Relaxed structures: PtSSe on GaSe

In the stack, the two sheets are strained by up to about 3% to share a cell.

The stack (Ga24Pt13S13Se37), relaxed in r2SCAN+rVV10:
87
Lattice="12.9983 0 0 -6.4992 11.2569 0 0 0 24.9114" pbc="T T F"
Se 2.166 0 7.002
Se 8.666 0 7.002
Se -1.083 1.876 7.002
Se 5.416 1.875 7.002
Se 2.167 3.752 7.001
Se 8.666 3.753 7.002
Se -1.084 5.629 7.001
Se 5.415 5.629 7.002
Se -4.333 7.505 7.002
Se 2.167 7.504 7.001
Se -1.083 9.381 7.002
Se 5.416 9.381 7.002
Ga 0 0 8.162
Ga 6.5 -0.001 8.161
Ga 3.249 1.876 8.163
Ga 9.749 1.876 8.162
Ga 0 3.753 8.163
Ga 6.499 3.752 8.162
Ga -3.249 5.629 8.162
Ga 3.249 5.628 8.162
Ga 0 7.504 8.163
Ga 6.499 7.504 8.163
Ga -3.249 9.38 8.163
Ga 3.25 9.38 8.163
Ga 0 -0.001 10.595
Ga 3.247 1.875 10.595
Ga 9.75 1.876 10.593
Ga 0 3.753 10.595
Ga 6.498 3.753 10.592
Ga -3.249 5.631 10.592
Ga 3.248 5.628 10.593
Ga 0.001 7.505 10.595
Ga 6.499 7.505 10.596
Ga -3.249 9.381 10.596
Ga 3.251 9.379 10.595
Ga 0 11.255 10.591
Se 8.671 0.001 11.756
Se -1.081 1.881 11.762
Se 5.418 1.871 11.752
Se 2.165 3.75 11.763
Se 8.664 3.756 11.75
Se -1.084 5.632 11.763
Se 5.41 5.626 11.757
Se 2.167 7.503 11.765
Se 8.662 7.506 11.762
Se -1.08 9.379 11.763
Se 5.415 9.382 11.765
Se -4.332 11.255 11.765
Se 11.306 0.743 15.334
Se 1.809 1.617 15.33
Se 5.308 2.485 15.342
Se 8.811 3.341 15.343
Se -0.689 4.208 15.332
Se 2.811 5.081 15.332
Se 6.314 5.945 15.337
Se -3.184 6.806 15.333
Se 0.308 7.673 15.33
Se 3.808 8.539 15.329
Se 7.311 9.406 15.329
Se -2.191 10.274 15.331
Se 1.303 11.137 15.339
Pt 0.311 0.17 16.685
Pt 3.808 1.036 16.687
Pt 7.308 1.902 16.693
Pt 10.811 2.766 16.69
Pt 1.31 3.633 16.686
Pt 4.809 4.502 16.69
Pt 8.31 5.366 16.69
Pt -1.189 6.231 16.688
Pt 2.309 7.098 16.686
Pt 5.81 7.965 16.687
Pt -3.689 8.83 16.686
Pt -0.191 9.694 16.688
Pt 3.309 10.56 16.687
S 5.807 0.457 17.914
S 9.309 1.324 17.914
S -0.188 2.188 17.913
S 3.311 3.057 17.913
S 6.808 3.923 17.913
S -2.688 4.787 17.913
S 0.811 5.654 17.914
S 4.309 6.524 17.912
S 7.809 7.388 17.913
S -1.69 8.251 17.912
S 1.809 9.116 17.913
S 5.308 9.985 17.911
S -4.19 10.851 17.911
